Relaxed surfaces of Au (Fm-3m)

Miller indices refer to the conventional cell with roughly a = 4.1 Å. A slab's termination, or an adsorbate's site, needn't be the most stable one. Unless it was free, the lattice is the bulk crystal's, which may come from another functional.

A (111) slab with CO2H added as an adsorbate (Au12CHO2), relaxed in RPBE with the first 6 atoms held:
16
Lattice="0 5.1426 0 -4.4536 2.5713 0 0 0 21.4927" pbc="T T F"
Au 0 0 5.853
Au -1.485 2.571 5.853
Au -2.969 5.143 5.853
Au -2.969 1.714 8.296
Au 0 1.714 8.296
Au -1.485 4.285 8.296
Au -3.01 3.463 10.729
Au -4.437 6.02 10.688
Au -1.483 5.963 10.731
Au -1.494 2.583 13.013
Au -2.995 5.159 13.149
Au -0.015 5.139 13.152
O -3.122 5.451 15.417
O -4.276 7.449 15.422
C -3.685 6.457 15.942
H -3.654 6.472 17.054

A (111) slab with CO2H added as an adsorbate (Au12CHO2), relaxed in RPBE with the first 6 atoms held:
16
Lattice="0 5.1426 0 -4.4536 2.5713 0 0 0 21.4927" pbc="T T F"
Au 0 0 5.853
Au -1.485 2.571 5.853
Au -2.969 5.143 5.853
Au -2.969 1.714 8.296
Au 0 1.714 8.296
Au -1.485 4.285 8.296
Au -2.97 3.425 10.712
Au -0.039 3.406 10.705
Au -1.488 6.001 10.712
Au -1.524 2.549 13.129
Au -3.002 5.105 13.081
Au -0.048 5.133 13.081
O -3.624 6.479 15.307
O -1.64 2.481 15.389
C -2.653 1.897 15.884
H -2.667 1.889 16.999
